Relaxed structures: Fm-3m Pt(100) on P4/mbm YB4(001)

13 cells of Pt(100) on 2 of YB4(001), with [05-1] along [110]; the film is strained by +0.0% and +0.0% in the plane and +0.1% along its normal. The learned potential PET-MAD placed the film on the substrate, for up to three pairs of terminations. DFT then relaxed up to 6 Å on each side of the interface, with the rest of the substrate held and the rest of the film rigid, and the same atoms of each slab alone.

The interface (B96Pt78Y24), relaxed in r2SCAN+rVV10:
198
Lattice="7.0959 7.0959 0 -7.0959 7.0959 0 0 0 36" pbc="T T F"
B 3.54 3.542 6.571
B -0.006 7.093 6.571
B 7.09 7.093 6.571
B 3.54 10.638 6.571
B 0.257 1.31 7.509
B 2.232 3.281 7.518
B -2.24 3.801 7.506
B -3.81 4.857 7.508
B 3.286 4.857 7.508
B -0.264 5.782 7.515
B -5.789 6.829 7.511
B 1.306 6.829 7.511
B -1.317 7.347 7.515
B 5.779 7.347 7.515
B 0.257 8.406 7.509
B -3.292 9.329 7.515
B 3.804 9.329 7.515
B 2.232 10.377 7.518
B -2.24 10.896 7.506
B -0.265 12.878 7.515
B 0.595 2.945 7.708
B -0.603 4.143 7.703
B -4.152 6.493 7.707
B 2.944 6.493 7.707
B -2.951 7.693 7.709
B 4.145 7.693 7.709
B 0.595 10.041 7.708
B -0.603 11.239 7.703
B 3.545 3.547 8.639
B -0.002 7.095 8.639
B 7.094 7.095 8.639
B 3.545 10.643 8.639
Y -1.334 2.216 9.494
Y 1.326 4.873 9.492
Y -2.219 5.764 9.494
Y 4.877 5.764 9.494
Y -4.877 8.423 9.493
Y 2.219 8.423 9.493
Y -1.334 9.312 9.494
Y 1.326 11.969 9.492
B 0.001 0 10.292
B -3.548 3.549 10.292
B 3.548 3.549 10.292
B 0.001 7.096 10.292
B 0.273 1.249 11.494
B 0.619 2.929 11.494
B 2.299 3.275 11.494
B -2.299 3.821 11.494
B -0.619 4.167 11.494
B -3.821 4.797 11.494
B 3.275 4.797 11.494
B -0.273 5.847 11.494
B -4.167 6.477 11.494
B 2.929 6.477 11.494
B -5.847 6.823 11.494
B 1.249 6.823 11.494
B -1.249 7.369 11.494
B 5.847 7.369 11.494
B -2.929 7.715 11.494
B 4.167 7.715 11.494
B 0.273 8.345 11.494
B -3.275 9.395 11.494
B 3.821 9.395 11.494
B 0.619 10.025 11.494
B 2.299 10.371 11.494
B -2.299 10.917 11.494
B -0.619 11.262 11.494
B -0.273 12.943 11.494
B 0.002 0.002 12.689
B -3.546 3.548 12.69
B 3.547 3.546 12.682
B -0.001 7.1 12.687
Y -1.298 2.253 13.484
Y 1.302 4.851 13.476
Y -2.25 5.798 13.484
Y 4.849 5.8 13.475
Y -4.842 8.394 13.482
Y 2.25 8.398 13.481
Y -1.295 9.346 13.473
Y 1.3 11.942 13.477
B 0.008 0.008 14.325
B -0.002 7.107 14.318
B -3.542 10.636 14.309
B 3.546 10.641 14.326
B 0.632 2.932 15.434
B 2.932 6.47 15.442
B 4.177 7.719 15.441
B 0.621 10.021 15.416
B -0.618 11.274 15.422
B 0.287 1.25 15.506
B 2.322 3.271 15.496
B -2.316 3.826 15.525
B -0.626 4.18 15.467
B -3.836 4.785 15.51
B 3.293 4.788 15.489
B -0.279 5.865 15.497
B -4.171 6.474 15.451
B -5.848 6.828 15.515
B 1.243 6.831 15.499
B -1.237 7.377 15.514
B 5.861 7.378 15.509
B -2.922 7.72 15.458
B 0.281 8.341 15.504
B -3.262 9.404 15.5
B 3.819 9.4 15.513
B 2.299 10.358 15.501
B -2.294 10.925 15.48
B -0.272 12.961 15.508
B 0.006 0.015 16.782
B 0.003 7.09 16.785
B 3.512 10.632 16.789
B -3.508 10.653 16.756
Y 1.344 4.88 17.302
Y -1.256 2.292 17.394
Y -2.301 5.832 17.372
Y 4.839 5.828 17.443
Y -1.241 9.4 17.392
Y 1.194 11.853 17.399
Y 2.323 8.308 17.457
Y -4.788 8.366 17.466
Pt 0.028 7.007 18.9
Pt -7.056 7.085 18.89
Pt 3.374 10.623 18.892
Pt -3.456 10.691 18.855
Pt 0.887 3.169 19.277
Pt -4.527 6.088 19.376
Pt 4.439 7.881 19.369
Pt -2.453 8.178 19.547
Pt 0.755 9.514 19.463
Pt -0.804 11.67 19.591
Pt 2.579 6.067 19.668
Pt -1.97 5.568 20.114
Pt -1.447 3.027 20.179
Pt -4.878 8.445 20.45
Pt 0.47 5.091 21.142
Pt 2.766 3.79 21.34
Pt 4.774 5.804 21.412
Pt 1.782 7.949 21.41
Pt -1.749 10.065 21.467
Pt 0.51 13.401 21.496
Pt -0.862 7.45 21.615
Pt 1.103 10.795 21.633
Pt -3.381 4.015 21.714
Pt 0.086 1.835 21.845
Pt -3.701 6.722 21.891
Pt 4.377 8.482 21.878
Pt 1.169 3.613 23.512
Pt 0.662 6.295 23.542
Pt 3.279 6.757 23.544
Pt 0.037 9.028 23.542
Pt -0.572 11.726 23.507
Pt -1.541 3.072 23.634
Pt 3.898 4.11 23.621
Pt -2.009 5.723 23.615
Pt 6.046 7.294 23.632
Pt -5.353 7.934 23.629
Pt -2.641 8.504 23.57
Pt 2.705 9.524 23.64
Pt -4.92 5.167 23.662
Pt 0.059 1.904 25.555
Pt -3.216 4.088 25.555
Pt -0.486 4.634 25.555
Pt 2.243 5.179 25.555
Pt 4.972 5.725 25.555
Pt -3.761 6.817 25.555
Pt -1.032 7.363 25.555
Pt 1.697 7.909 25.555
Pt 4.426 8.454 25.555
Pt -4.307 9.546 25.555
Pt -1.578 10.092 25.555
Pt 1.151 10.638 25.555
Pt 0.605 13.367 25.555
Pt -1.577 2.996 27.515
Pt 1.152 3.541 27.515
Pt 3.881 4.087 27.515
Pt -4.853 5.179 27.515
Pt -2.123 5.725 27.515
Pt 0.606 6.271 27.515
Pt 3.335 6.816 27.515
Pt 6.064 7.362 27.515
Pt -5.398 7.908 27.515
Pt -2.669 8.454 27.515
Pt 0.06 9 27.515
Pt 2.789 9.546 27.515
Pt -0.486 11.729 27.515
Pt 0.06 1.906 29.428
Pt -3.215 4.09 29.428
Pt -0.486 4.635 29.428
Pt 2.243 5.181 29.428
Pt 4.972 5.727 29.428
Pt -3.761 6.819 29.428
Pt -1.032 7.365 29.428
Pt 1.697 7.91 29.428
Pt 4.426 8.456 29.428
Pt -4.307 9.548 29.428
Pt -1.578 10.094 29.428
Pt 1.151 10.639 29.428
Pt 0.606 13.369 29.428

The strained slab of Fm-3m Pt(100) alone (Pt78), relaxed in r2SCAN+rVV10:
78
Lattice="7.0959 7.0959 0 -7.0959 7.0959 0 0 0 23.04" pbc="T T F"
Pt -1.553 3.033 6.688
Pt 1.175 3.579 6.689
Pt 3.905 4.125 6.689
Pt -4.829 5.217 6.688
Pt -2.1 5.762 6.689
Pt 0.629 6.308 6.689
Pt 3.358 6.854 6.688
Pt 6.088 7.4 6.689
Pt -5.375 7.946 6.689
Pt -2.646 8.492 6.689
Pt 0.083 9.037 6.689
Pt 2.813 9.583 6.688
Pt -0.462 11.766 6.689
Pt 0.083 1.941 8.597
Pt -3.192 4.124 8.597
Pt -0.463 4.67 8.597
Pt 2.267 5.216 8.596
Pt 4.996 5.762 8.596
Pt -3.738 6.853 8.597
Pt -1.008 7.399 8.597
Pt 1.721 7.945 8.596
Pt 4.45 8.491 8.596
Pt -4.283 9.583 8.597
Pt -1.554 10.128 8.597
Pt 1.175 10.674 8.596
Pt 0.629 13.403 8.597
Pt -1.555 3.031 10.543
Pt 1.175 3.577 10.543
Pt 3.904 4.123 10.543
Pt -4.83 5.215 10.543
Pt -2.101 5.761 10.543
Pt 0.629 6.307 10.543
Pt 3.358 6.852 10.543
Pt 6.087 7.398 10.543
Pt -5.376 7.944 10.543
Pt -2.647 8.49 10.543
Pt 0.083 9.036 10.543
Pt 2.812 9.582 10.543
Pt -0.463 11.765 10.543
Pt 0.083 1.939 12.498
Pt -3.192 4.123 12.498
Pt -0.463 4.669 12.498
Pt 2.266 5.214 12.498
Pt 4.995 5.76 12.498
Pt -3.738 6.852 12.498
Pt -1.009 7.398 12.498
Pt 1.72 7.944 12.498
Pt 4.449 8.489 12.498
Pt -4.284 9.581 12.498
Pt -1.555 10.127 12.498
Pt 1.175 10.673 12.498
Pt 0.629 13.402 12.498
Pt -1.554 3.03 14.459
Pt 1.175 3.576 14.459
Pt 3.904 4.122 14.459
Pt -4.829 5.214 14.459
Pt -2.1 5.76 14.459
Pt 0.629 6.305 14.459
Pt 3.359 6.851 14.459
Pt 6.088 7.397 14.459
Pt -5.375 7.943 14.459
Pt -2.646 8.489 14.459
Pt 0.083 9.035 14.459
Pt 2.813 9.58 14.459
Pt -0.462 11.764 14.459
Pt 0.083 1.941 16.371
Pt -3.192 4.124 16.371
Pt -0.463 4.67 16.371
Pt 2.266 5.216 16.371
Pt 4.996 5.762 16.371
Pt -3.738 6.854 16.371
Pt -1.008 7.399 16.371
Pt 1.721 7.945 16.371
Pt 4.45 8.491 16.371
Pt -4.284 9.583 16.371
Pt -1.554 10.129 16.371
Pt 1.175 10.674 16.371
Pt 0.629 13.404 16.371

The interface (B96Pt78Y24), relaxed in r2SCAN+rVV10:
198
Lattice="7.0959 7.0959 0 -7.0959 7.0959 0 0 0 35.84" pbc="T T F"
Y -1.315 2.237 7.093
Y 1.307 4.857 7.091
Y -2.24 5.792 7.094
Y 4.856 5.792 7.094
Y -4.859 8.409 7.09
Y 2.237 8.409 7.09
Y -1.315 9.333 7.093
Y 1.307 11.953 7.091
B 3.546 3.547 7.564
B -0.002 7.094 7.564
B 7.094 7.094 7.564
B 3.546 10.643 7.564
B 0.276 1.232 8.88
B 0.629 2.913 8.892
B 2.311 3.272 8.881
B -2.316 3.823 8.882
B -0.634 4.178 8.89
B -3.825 4.781 8.88
B 3.271 4.781 8.88
B -0.276 5.86 8.883
B -4.18 6.463 8.891
B 2.916 6.463 8.891
B -5.863 6.819 8.882
B 1.233 6.819 8.882
B -1.234 7.37 8.882
B 5.862 7.37 8.882
B -2.916 7.728 8.892
B 4.18 7.728 8.892
B 0.276 8.328 8.88
B -3.273 9.409 8.884
B 3.822 9.409 8.884
B 0.629 10.009 8.892
B 2.311 10.368 8.881
B -2.316 10.919 8.882
B -0.634 11.274 8.89
B -0.276 12.956 8.883
B -3.549 3.548 10.088
B 3.547 3.548 10.088
B -7.095 7.094 10.089
B 0.001 7.094 10.089
Y -1.302 2.245 10.883
Y 1.296 4.843 10.881
Y -2.249 5.796 10.883
Y 4.847 5.796 10.883
Y -4.849 8.394 10.883
Y 2.247 8.394 10.883
Y -1.302 9.341 10.883
Y 1.296 11.939 10.881
B 0.001 0 11.697
B -3.548 3.549 11.697
B 3.548 3.549 11.697
B 0.001 7.096 11.697
B 0.272 1.258 12.867
B 0.619 2.935 12.89
B 2.298 3.281 12.893
B -2.296 3.807 12.904
B -0.619 4.165 12.893
B -3.808 4.784 12.91
B 3.274 4.794 12.894
B -0.278 5.847 12.894
B -4.167 6.469 12.909
B 2.925 6.479 12.896
B -5.848 6.831 12.889
B 1.242 6.827 12.905
B -1.251 7.355 12.898
B 5.849 7.369 12.886
B -2.93 7.713 12.904
B 4.165 7.71 12.888
B 0.265 8.338 12.9
B -3.282 9.398 12.892
B 3.823 9.39 12.893
B 0.625 10.02 12.897
B 2.313 10.366 12.901
B -2.304 10.913 12.889
B -0.622 11.268 12.877
B -0.267 12.95 12.89
B 0.005 0.047 14.07
B 3.539 3.554 14.103
B -0.019 7.086 14.116
B 3.575 10.611 14.125
Y 1.31 4.871 14.846
Y 4.862 5.772 14.842
Y -4.857 8.43 14.845
Y 2.229 8.414 14.844
Y -1.334 9.304 14.803
Y 1.325 11.951 14.799
Y -1.299 2.231 14.862
Y -2.248 5.768 14.874
B 0.027 0.062 15.704
B 3.512 3.556 15.763
B -0.054 7.076 15.787
B 3.605 10.573 15.818
B 0.592 10.025 16.478
B -0.626 11.243 16.549
B 0.625 2.918 16.599
B 2.924 6.466 16.639
B -2.939 7.676 16.622
B -0.252 12.894 16.556
B -0.597 4.141 16.672
B -4.207 6.47 16.664
B 4.17 7.665 16.719
B 0.286 1.288 16.826
B 2.235 3.336 16.85
B -3.878 4.817 16.797
B -0.3 5.785 16.806
B 5.82 7.302 16.79
B 0.246 8.394 16.816
B -3.248 9.341 16.796
B 2.217 10.369 16.828
B -2.252 10.873 16.838
B 3.231 4.818 16.851
B -5.878 6.81 16.9
B 1.277 6.867 16.878
B -2.243 3.8 16.952
B -1.306 7.317 16.972
B 3.801 9.311 16.987
B 2.392 11.344 18.236
B -0.159 13.164 18.186
B 1.007 7.878 18.332
B -2.52 9.868 18.34
Pt 0.256 3.421 18.702
Pt -3.651 8.135 18.697
Pt -2.254 2.773 18.826
Pt 2.873 3.962 18.841
Pt -3.039 5.391 18.756
Pt 2.549 6.598 18.845
Pt 5.2 7.236 18.848
Pt -6.292 7.856 18.846
Pt -0.307 6.018 18.868
Pt -0.854 8.637 18.901
Pt -1.288 11.466 18.906
Pt 2.22 9.434 18.991
Pt 1.243 12.287 19.51
Pt 1.855 2.342 20.879
Pt -1.375 4.482 20.918
Pt 1.305 5.022 20.927
Pt 3.994 5.553 20.927
Pt 0.887 7.743 20.921
Pt -2.507 9.895 20.869
Pt -0.831 1.816 20.981
Pt -4.546 6.824 21.013
Pt -1.897 7.163 20.958
Pt 3.614 8.292 21.011
Pt 0.227 10.402 21.045
Pt 3.054 11.041 21.098
Pt -0.524 13.322 21.093
Pt 0.261 3.43 22.93
Pt 2.966 3.945 22.91
Pt -0.275 6.145 22.933
Pt 2.427 6.662 22.942
Pt -6.288 7.806 22.942
Pt -3.554 8.37 22.938
Pt -0.842 8.844 22.937
Pt -1.438 11.566 22.945
Pt 1.313 12.179 22.927
Pt -2.453 2.881 22.984
Pt -2.999 5.627 22.967
Pt 5.125 7.253 23.02
Pt 1.888 9.403 22.966
Pt -0.842 1.784 24.901
Pt 1.887 2.329 24.901
Pt -1.388 4.513 24.901
Pt 1.341 5.059 24.901
Pt 4.07 5.604 24.901
Pt -4.663 6.696 24.901
Pt -1.934 7.242 24.901
Pt 0.795 7.788 24.901
Pt 3.524 8.334 24.901
Pt -2.48 9.971 24.901
Pt 0.249 10.517 24.901
Pt 2.979 11.063 24.901
Pt -0.296 13.246 24.901
Pt -2.479 2.875 26.862
Pt 0.25 3.421 26.862
Pt 2.979 3.966 26.862
Pt -3.025 5.604 26.862
Pt -0.296 6.15 26.862
Pt 2.433 6.696 26.862
Pt 5.163 7.241 26.862
Pt -6.3 7.787 26.862
Pt -3.571 8.333 26.862
Pt -0.842 8.879 26.862
Pt 1.888 9.425 26.862
Pt -1.387 11.608 26.862
Pt 1.342 12.154 26.862
Pt -0.842 1.785 28.774
Pt 1.887 2.331 28.774
Pt -1.388 4.515 28.774
Pt 1.341 5.06 28.774
Pt 4.071 5.606 28.774
Pt -4.663 6.698 28.774
Pt -1.933 7.244 28.774
Pt 0.796 7.79 28.774
Pt 3.525 8.335 28.774
Pt -2.479 9.973 28.774
Pt 0.25 10.519 28.774
Pt 2.979 11.065 28.774
Pt -0.296 13.248 28.774

The interface (B96Pt78Y24), relaxed in r2SCAN+rVV10:
198
Lattice="7.0959 7.0959 0 -7.0959 7.0959 0 0 0 38.4" pbc="T T F"
Y -1.386 2.166 7.538
Y 1.38 4.93 7.535
Y -1.386 9.261 7.538
Y 1.38 12.026 7.535
B 3.544 3.545 7.967
B -0.002 7.093 7.967
B 7.094 7.093 7.967
B 3.544 10.64 7.967
B 0.287 1.236 9.226
B 2.307 3.26 9.226
B -2.311 3.833 9.226
B -3.779 4.804 9.225
B 3.317 4.804 9.225
B -0.289 5.855 9.227
B -5.84 6.863 9.228
B 1.255 6.863 9.228
B -1.259 7.321 9.226
B 5.837 7.321 9.226
B 0.287 8.331 9.226
B -3.322 9.385 9.227
B 3.774 9.385 9.227
B 2.307 10.356 9.226
B -2.311 10.929 9.226
B -0.289 12.951 9.227
B 0.61 2.933 9.282
B -0.611 4.156 9.28
B -4.167 6.478 9.345
B 2.929 6.478 9.345
B -2.929 7.714 9.346
B 4.167 7.714 9.346
B 0.61 10.029 9.282
B -0.611 11.252 9.28
B 3.547 3.547 10.427
B -0.001 7.094 10.427
B 7.095 7.094 10.427
B 3.547 10.643 10.427
Y -1.323 2.226 11.203
Y 1.317 4.863 11.204
Y -2.243 5.787 11.216
Y 4.853 5.787 11.216
Y -4.855 8.401 11.212
Y 2.241 8.401 11.212
Y -1.323 9.322 11.203
Y 1.318 11.959 11.204
B 0.001 -0.001 12.049
B -3.548 3.548 12.048
B 3.548 3.548 12.048
B 0.001 7.095 12.049
B 0.273 1.249 13.243
B 0.619 2.929 13.243
B 2.299 3.275 13.243
B -2.299 3.821 13.243
B -0.619 4.167 13.243
B -3.821 4.797 13.243
B 3.275 4.797 13.243
B -0.273 5.847 13.243
B -4.167 6.477 13.243
B 2.929 6.477 13.243
B -5.847 6.823 13.243
B 1.249 6.823 13.243
B -1.249 7.369 13.243
B 5.847 7.369 13.243
B -2.929 7.715 13.243
B 4.167 7.715 13.243
B 0.273 8.345 13.243
B -3.275 9.395 13.243
B 3.821 9.395 13.243
B 0.619 10.025 13.243
B 2.299 10.371 13.243
B -2.299 10.917 13.243
B -0.619 11.262 13.243
B -0.273 12.943 13.243
B -0.002 7.106 14.431
B -3.533 10.638 14.439
B 3.537 10.652 14.441
B 0.004 14.179 14.436
Y -1.291 2.254 15.193
Y 1.297 4.846 15.192
Y -2.247 5.799 15.247
Y 4.856 5.791 15.237
Y -4.841 8.392 15.239
Y 2.25 8.4 15.234
Y -1.281 9.363 15.231
Y 1.289 11.928 15.233
B -3.555 3.558 16.087
B 0.001 7.116 16.064
B -3.529 10.64 16.083
B 0.009 14.172 16.074
B 0.622 2.927 17.062
B -0.609 4.174 17.065
B 2.945 6.493 17.094
B 4.167 7.7 17.094
B 0.233 1.27 17.206
B 2.273 3.322 17.209
B -2.26 3.775 17.22
B 3.247 4.801 17.225
B -0.217 5.834 17.209
B -4.14 6.482 17.183
B 1.25 6.808 17.215
B 5.862 7.392 17.23
B -2.934 7.706 17.176
B 3.864 9.392 17.221
B 0.641 10.02 17.154
B -0.629 11.276 17.156
B -3.806 4.775 17.304
B -5.853 6.806 17.262
B -1.229 7.385 17.256
B 0.247 8.354 17.264
B -3.266 9.419 17.287
B 2.315 10.41 17.306
B -2.302 10.882 17.302
B -0.228 12.941 17.287
B -0.009 0.083 18.499
B -3.418 3.472 18.52
B 3.418 3.615 18.514
B 0.025 7.058 18.478
Y -4.912 8.445 19.025
Y -2.096 5.704 19.099
Y 4.866 5.791 19.063
Y 2.27 8.383 19.067
Pt 0.022 0.411 20.542
Pt -3.022 3.279 20.545
Pt 2.941 3.741 20.529
Pt 0.039 6.882 20.516
Pt -0.068 3.223 20.886
Pt 2.488 6.285 20.973
Pt 4.599 7.817 21.03
Pt -3.577 5.745 21.328
Pt -1.126 9.05 21.326
Pt 1.502 9.656 21.35
Pt 0.927 12.246 21.27
Pt -3.704 8.377 21.389
Pt -1.676 11.628 21.379
Pt -1.654 4.564 22.833
Pt 0.998 5.079 22.795
Pt 1.541 2.465 22.924
Pt -1.165 1.94 22.956
Pt 3.759 5.711 23.144
Pt -5.125 6.884 23.141
Pt -2.092 7.205 23.106
Pt 0.552 7.763 23.082
Pt 3.168 8.445 23.093
Pt -0.695 13.473 23.084
Pt -2.844 10.086 23.224
Pt 2.712 11.158 23.198
Pt -0.068 10.638 23.314
Pt -0.066 3.545 24.95
Pt 2.592 4.066 25.045
Pt -3.285 5.719 25.031
Pt -0.561 6.185 25.035
Pt 2.109 6.751 25.045
Pt 4.837 7.422 25.041
Pt -3.939 8.429 25.039
Pt 0.431 0.864 25.06
Pt -2.737 3.016 25.052
Pt -1.159 8.922 25.091
Pt 1.609 9.507 25.099
Pt -1.742 11.745 25.113
Pt 1.029 12.312 25.102
Pt -1.16 1.897 27.015
Pt 1.569 2.443 27.015
Pt -1.706 4.626 27.015
Pt 1.023 5.172 27.015
Pt 3.753 5.718 27.015
Pt -4.981 6.81 27.015
Pt -2.252 7.355 27.015
Pt 0.478 7.901 27.015
Pt 3.207 8.447 27.015
Pt -2.797 10.085 27.015
Pt -0.068 10.631 27.015
Pt 2.661 11.176 27.015
Pt -0.614 13.36 27.015
Pt 0.478 0.805 28.976
Pt -2.797 2.988 28.976
Pt -0.068 3.534 28.976
Pt 2.662 4.08 28.976
Pt -3.343 5.717 28.976
Pt -0.613 6.263 28.976
Pt 2.116 6.809 28.976
Pt 4.845 7.355 28.976
Pt -3.888 8.447 28.976
Pt -1.159 8.992 28.976
Pt 1.57 9.538 28.976
Pt -1.705 11.722 28.976
Pt 1.024 12.267 28.976
Pt -1.159 1.899 30.888
Pt 1.57 2.445 30.888
Pt -1.705 4.628 30.888
Pt 1.024 5.174 30.888
Pt 3.753 5.72 30.888
Pt -4.98 6.811 30.888
Pt -2.251 7.357 30.888
Pt 0.478 7.903 30.888
Pt 3.207 8.449 30.888
Pt -2.797 10.086 30.888
Pt -0.068 10.632 30.888
Pt 2.661 11.178 30.888
Pt -0.614 13.361 30.888
